Relaxed point defects in AlTiSrLaO6 (R3)

Each is one defect in a periodic cell, named by the atoms that it adds and removes. Nearby atoms may have rearranged, and its site needn't be the most stable one. Unless it was free, the lattice is the bulk crystal's, which may come from another functional.

One interstitial Au atom (Al8AuLa8O48Sr8Ti8, charge +3), loosely relaxed in r2SCAN:
81
Lattice="-5.4443 3.1433 8.8603 -5.4443 -3.1433 -8.8603 0 -6.2866 8.8603" pbc="T T T"
Sr -5.429 -3.152 -5.535
Al -8.164 -1.57 -4.427
Al -2.743 -1.597 -4.411
O -6.72 -2.267 -3.413
O -5.548 -4.78 -3.277
O -3.925 -2.595 -3.338
Ti -5.433 -3.15 -2.228
Sr -8.06 -1.536 -1.189
O -5.367 -1.465 -1.215
Sr -5.448 -6.274 -1.117
O -6.853 -3.835 -1.108
Sr -2.716 -1.585 -1.122
O -4.161 -3.957 -0.996
Al -2.775 -4.74 -0.095
Al -5.442 -9.368 -0.028
Al -8.118 -4.741 -0.024
Al -5.446 -0.004 -0.01
O -6.751 -5.479 1.008
O -9.402 -0.684 0.978
O -4.014 -0.728 1.025
O -3.986 -5.655 1.137
O -8.12 -3.197 1.123
La -5.494 -3.192 1.104
O -2.841 -3.237 1.091
O -6.644 -0.941 1.093
O -1.237 -0.948 1.088
O -5.526 -7.934 1.157
Ti -5.508 -6.325 2.211
Au -1.372 -3.934 2.22
Ti -2.78 -1.432 2.197
Ti -8.076 -1.509 2.27
O -8.068 0.136 3.208
O -2.655 0.079 3.246
O -6.961 -6.982 3.286
Sr -8.152 -4.686 3.313
O -5.508 -4.634 3.264
O -4.115 -2.3 3.328
O -9.556 -2.225 3.328
Sr -5.436 -0.03 3.326
O -6.837 -2.342 3.429
O -4.237 -7.157 3.482
O -1.377 -2.385 3.465
Sr -3.192 -5.007 3.697
Al -5.473 -3.136 4.443
Al -10.83 -3.106 4.51
O -6.711 0.891 5.418
O -1.294 -4.099 5.514
O -6.739 -4.035 5.531
O -9.474 -3.862 5.469
O -5.527 -1.613 5.538
O -3.953 0.622 5.483
O -2.874 -6.395 5.65
O -8.241 -6.344 5.573
La -5.548 -6.312 5.607
O -4.104 -3.846 5.56
La -8.17 -1.606 5.551
La -2.743 -1.598 5.586
Ti -5.467 -0.003 6.526
Ti -8.176 -4.712 6.644
Ti -2.742 -4.726 6.707
O -5.329 1.686 7.638
O -8.121 -3.06 7.681
Sr -5.441 -3.118 7.731
O -2.638 -3.079 7.703
O -4.054 -0.835 7.744
O -6.869 -0.675 7.71
O -6.863 -5.526 7.845
O -9.622 -5.358 7.756
O -4.158 -5.366 7.843
O -1.425 -5.538 7.853
La -4.939 0.333 9.553
O -6.782 -2.328 9.825
La -2.68 -4.669 9.922
O -5.545 -4.795 10.038
La -8.208 -4.695 9.952
O -3.99 -2.496 9.955
Ti -5.384 -3.285 11.084
O -6.929 -3.737 12.192
O -5.325 -1.479 12.182
O -4.174 -3.979 12.293
La -5.468 -3.114 14.419

One interstitial Au atom (Al8AuLa8O48Sr8Ti8, charge +1), loosely relaxed in r2SCAN:
81
Lattice="-5.4443 3.1433 8.8603 -5.4443 -3.1433 -8.8603 0 -6.2866 8.8603" pbc="T T T"
Sr -5.47 -3.14 -5.536
O -3.988 -2.46 -3.358
O -6.769 -2.25 -3.359
O -5.503 -4.744 -3.229
Ti -5.337 -3.083 -2.192
O -5.362 -1.416 -1.219
Sr -5.434 -6.261 -1.107
Sr -2.709 -1.522 -1.118
Sr -8.168 -1.432 -1.05
O -4.106 -3.88 -0.993
O -6.848 -3.729 -0.995
Al -8.171 -4.697 0.054
O -3.952 -0.692 0.938
O -4.008 -5.718 0.987
O -6.783 -5.485 1.024
O -9.482 -0.732 1.006
La -5.458 -3.147 1.103
O -6.691 -0.92 1.089
O -1.272 -0.947 1.088
O -5.554 -7.955 1.171
O -2.782 -3.26 1.216
O -8.25 -3.222 1.204
Ti -5.499 -6.321 2.177
Ti -8.188 -1.585 2.23
Ti -2.794 -1.534 2.167
Sr -2.74 -5.201 2.953
O -4.496 -2.151 3.036
O -5.389 -4.638 3.2
O -8.132 0.079 3.236
O -6.867 -6.978 3.345
Sr -8.163 -4.712 3.318
O -1.247 -2.315 3.325
O -9.627 -2.221 3.331
Sr -5.479 0.052 3.337
O -2.705 0.067 3.286
O -4.139 -7.125 3.388
O -6.988 -2.395 3.494
Al -8.161 -7.785 4.41
Al -5.523 -3.104 4.378
Au -2.724 -3.106 4.428
Al -8.166 1.552 4.414
Al -10.814 -3.151 4.464
O -9.356 -3.813 5.392
O -2.768 -6.308 5.541
La -5.417 -6.235 5.514
O -6.681 -4.072 5.513
O -4.2 -3.958 5.497
La -8.174 -1.582 5.501
O -6.818 0.813 5.489
O -4.06 0.841 5.53
O -8.211 -6.301 5.576
O -5.492 -1.583 5.573
O -0.946 -4.221 5.723
La -2.701 -0.992 5.952
Ti -8.155 -4.668 6.613
Ti -2.662 -4.712 6.682
Ti -5.541 0.047 6.671
O -8.097 -2.986 7.596
O -2.659 -2.989 7.623
O -4.151 -5.348 7.745
Sr -5.425 -3.117 7.71
O -5.443 1.714 7.659
O -9.605 -5.358 7.772
O -6.865 -0.649 7.821
O -6.869 -5.475 7.885
O -1.496 -5.509 7.94
O -4.122 -0.708 7.872
Al -5.423 -6.259 8.84
Al -8.161 -1.577 8.826
Al -0.026 -6.277 8.862
O -6.761 -2.383 9.85
La -8.171 -4.822 9.904
O -3.995 -2.49 9.906
O -5.447 -4.8 10.016
La -2.741 -4.727 9.962
La -5.475 0.02 10.012
Ti -5.4 -3.165 11.034
O -5.411 -1.496 12.092
O -6.806 -3.946 12.192
O -4.079 -3.906 12.23
La -5.402 -3.174 14.361

One interstitial Au atom (Al8AuLa8O48Sr8Ti8, charge -1), loosely relaxed in r2SCAN:
81
Lattice="-5.4443 3.1433 8.8603 -5.4443 -3.1433 -8.8603 0 -6.2866 8.8603" pbc="T T T"
Sr -5.573 -3.043 -5.578
O -6.957 -2.552 -3.412
O -4.175 -2.375 -3.398
O -5.219 -4.836 -3.326
Ti -5.529 -3.187 -2.281
Sr -5.515 -6.314 -1.201
O -5.539 -1.51 -1.236
O -6.9 -3.928 -1.08
O -4.144 -3.895 -1.061
Sr -2.862 -1.509 -1.119
Sr -8.216 -1.549 -1.048
Al -2.815 -4.714 0.036
O -4.125 -5.672 0.976
La -5.566 -3.119 1.034
O -1.396 -0.967 1.009
O -6.889 -0.82 0.995
O -4.24 -0.792 0.999
O -9.469 -0.602 0.976
O -5.724 -7.944 1.129
O -6.901 -5.538 1.074
O -8.298 -3.243 1.154
O -2.994 -3.225 1.183
Ti -5.499 -6.337 2.141
Ti -2.905 -1.507 2.122
Ti -8.246 -1.664 2.345
O -10.148 -1.999 2.767
O -6.447 -2.313 2.992
O -2.76 0.181 3.088
O -4.087 -7.195 3.208
Sr -2.957 -4.979 3.229
O -5.392 -4.69 3.229
Sr -8.06 -4.885 3.261
O -8.111 0.014 3.349
Sr -5.529 0.009 3.276
O -6.793 -7.019 3.478
O -4.088 -2.156 3.488
Au -1.544 -2.707 3.834
O -8.437 -2.665 4.039
Al -10.149 -3.054 4.273
Al -2.808 -7.858 4.416
Al -5.492 -3.129 4.37
Al -2.783 1.547 4.401
O -4.173 0.7 5.429
O -3.038 -6.36 5.535
O -1.377 -4.264 5.544
O -6.76 -4.109 5.459
O -4.167 -3.877 5.507
O -8.237 -6.441 5.637
La -5.533 -6.284 5.553
O -9.648 -4.158 5.59
O -5.638 -1.607 5.597
O -6.932 0.878 5.589
La -3.068 -1.458 5.74
La -8.152 -1.33 5.771
Ti -8.193 -4.707 6.636
Ti -2.816 -4.727 6.59
Ti -5.551 0.112 6.664
O -2.747 -3.069 7.666
O -8.114 -3.032 7.667
O -5.398 1.689 7.675
O -1.492 -5.577 7.807
O -6.86 -5.483 7.79
O -9.624 -5.363 7.834
O -4.215 -5.433 7.84
Sr -5.535 -3.172 7.755
O -4.175 -0.764 7.802
O -6.909 -0.636 7.864
Al -5.567 -6.284 8.842
Al -0.067 -6.281 8.862
Al -2.791 -1.592 8.873
O -4.108 -2.516 9.838
La -8.231 -4.874 9.938
La -2.837 -4.707 9.868
La -5.519 -0.029 9.897
O -5.603 -4.76 10.029
O -6.871 -2.278 9.993
Ti -5.486 -3.119 11.089
O -5.177 -1.456 12.078
O -4.094 -3.9 12.21
O -6.833 -3.818 12.332
La -5.45 -3.08 14.383

One interstitial Au atom (Al8AuLa8O48Sr8Ti8, atomic moments summing to 0.8 μB), loosely relaxed in r2SCAN:
81
Lattice="-5.4443 3.1433 8.8603 -5.4443 -3.1433 -8.8603 0 -6.2866 8.8603" pbc="T T T"
Sr -5.427 -3.151 -5.558
O -4.047 -2.417 -3.424
O -5.604 -4.678 -3.3
O -6.805 -2.145 -3.216
Ti -5.293 -3.063 -2.175
O -4.021 -3.986 -1.152
Sr -5.444 -6.288 -1.133
O -5.22 -1.491 -1.105
Sr -2.674 -1.483 -1.071
Sr -8.185 -1.444 -1.04
O -6.781 -3.736 -0.95
Al -5.455 -9.404 -0.002
Al -8.155 -4.699 0.042
O -4.018 -5.628 0.998
O -6.757 -0.887 1.018
O -1.341 -0.827 1.028
O -5.62 -7.873 1.103
O -6.783 -5.38 1.129
O -8.388 -3.178 1.126
O -2.864 -3.198 1.13
La -5.419 -3.12 1.108
O -9.541 -0.68 1.131
O -4.005 -0.606 1.116
Ti -5.45 -6.285 2.194
Ti -8.176 -1.575 2.223
Ti -2.704 -1.571 2.267
Sr -2.608 -5.094 3.04
O -4.451 -2.125 3.03
O -1.102 -2.42 3.096
O -3.998 -7.173 3.209
Sr -8.196 -4.732 3.284
O -5.287 -4.669 3.306
O -6.9 -2.492 3.268
O -8.019 0.035 3.309
Sr -5.449 0.067 3.307
O -6.766 -6.976 3.435
O -2.554 0.004 3.414
O -9.498 -2.238 3.471
Al -8.159 -7.788 4.406
Al -5.677 -3.163 4.411
Al -10.878 -3.133 4.412
Al -8.145 1.567 4.414
Au -3.231 -3.023 4.508
O -6.941 -4.015 5.368
O -8.399 -6.282 5.507
La -5.436 -6.28 5.533
O -2.879 -6.294 5.496
O -1.157 -4.147 5.46
La -8.204 -1.597 5.507
O -5.679 -1.616 5.515
O -4.107 0.799 5.469
O -9.553 -3.79 5.591
O -6.85 0.876 5.587
O -4.495 -4.153 5.822
La -2.56 -0.986 5.923
Ti -8.187 -4.685 6.613
Ti -2.721 -4.649 6.608
Ti -5.512 0.028 6.642
O -6.741 -5.569 7.659
O -1.31 -5.532 7.697
O -8.022 -3.082 7.707
O -2.564 -3.016 7.669
O -5.35 1.638 7.742
Sr -5.441 -3.112 7.79
O -4.081 -0.793 7.756
O -6.814 -0.673 7.849
O -9.504 -5.409 7.881
O -3.984 -5.39 7.934
Al -8.141 -1.571 8.837
Al -5.39 -6.257 8.861
La -8.148 -4.769 9.92
O -5.643 -4.753 9.95
La -2.694 -4.785 9.915
O -3.999 -2.505 9.855
O -6.753 -2.299 9.926
La -5.46 0.034 9.952
Ti -5.351 -3.164 11.037
O -3.98 -4.042 12.049
O -5.265 -1.568 12.127
O -6.717 -3.911 12.286
La -5.467 -3.114 14.411

One interstitial Au atom (Al8AuLa8O48Sr8Ti8, charge +2, atomic moments summing to 0.9 μB), loosely relaxed in r2SCAN:
81
Lattice="-5.4443 3.1433 8.8603 -5.4443 -3.1433 -8.8603 0 -6.2866 8.8603" pbc="T T T"
Sr -5.439 -3.155 -5.537
Al -2.741 -1.594 -4.412
O -6.727 -2.282 -3.422
O -5.496 -4.787 -3.252
O -3.929 -2.576 -3.338
Ti -5.428 -3.16 -2.226
Sr -8.059 -1.534 -1.189
O -5.371 -1.464 -1.21
Sr -5.448 -6.278 -1.113
O -6.853 -3.836 -1.11
Sr -2.716 -1.588 -1.11
O -4.158 -3.97 -1.019
Al -5.439 -9.369 -0.029
Al -8.12 -4.737 -0.024
Al -5.437 0 0.002
O -6.755 -5.477 1.008
O -2.92 -3.197 1.044
O -9.399 -0.692 0.972
O -4.002 -0.716 1.028
O -3.998 -5.655 1.128
O -8.119 -3.192 1.12
La -5.469 -3.185 1.104
O -1.225 -0.952 1.086
O -6.64 -0.94 1.101
O -5.526 -7.938 1.163
Ti -5.513 -6.326 2.203
Au -1.365 -3.931 2.214
Ti -2.757 -1.476 2.201
Ti -8.076 -1.512 2.267
O -8.08 0.133 3.21
O -2.672 0.098 3.214
O -6.958 -6.975 3.292
Sr -8.158 -4.685 3.312
O -5.502 -4.632 3.26
O -4.128 -2.294 3.332
O -9.567 -2.231 3.313
Sr -5.426 -0.022 3.32
O -6.848 -2.346 3.438
O -4.237 -7.143 3.485
O -1.391 -2.276 3.548
Sr -3.172 -4.995 3.68
Al -5.474 -3.137 4.443
Al -2.728 1.569 4.421
Al -10.839 -3.111 4.495
O -6.715 0.885 5.421
O -6.728 -4.053 5.53
O -1.291 -4.085 5.528
O -9.46 -3.847 5.475
O -5.529 -1.62 5.547
O -3.956 0.618 5.478
O -2.866 -6.387 5.645
O -8.242 -6.349 5.574
La -5.549 -6.322 5.606
O -4.096 -3.851 5.55
La -8.182 -1.602 5.554
La -2.731 -1.598 5.574
Ti -5.465 -0.004 6.528
Ti -8.182 -4.703 6.643
Ti -2.738 -4.725 6.711
O -8.141 -3.046 7.647
O -5.327 1.685 7.636
Sr -5.443 -3.118 7.728
O -2.645 -3.073 7.701
O -4.057 -0.823 7.749
O -6.86 -0.675 7.726
O -9.625 -5.356 7.752
O -4.163 -5.366 7.832
O -6.865 -5.517 7.861
O -1.431 -5.538 7.863
Al -8.208 -1.596 8.781
La -4.959 0.326 9.568
O -6.806 -2.461 9.767
La -2.709 -4.688 9.941
La -8.178 -4.683 9.952
O -3.996 -2.479 9.951
O -5.509 -4.806 10.056
Ti -5.404 -3.24 11.075
O -6.936 -3.753 12.195
O -4.175 -3.989 12.281
O -5.269 -1.538 12.261
La -5.46 -3.107 14.389
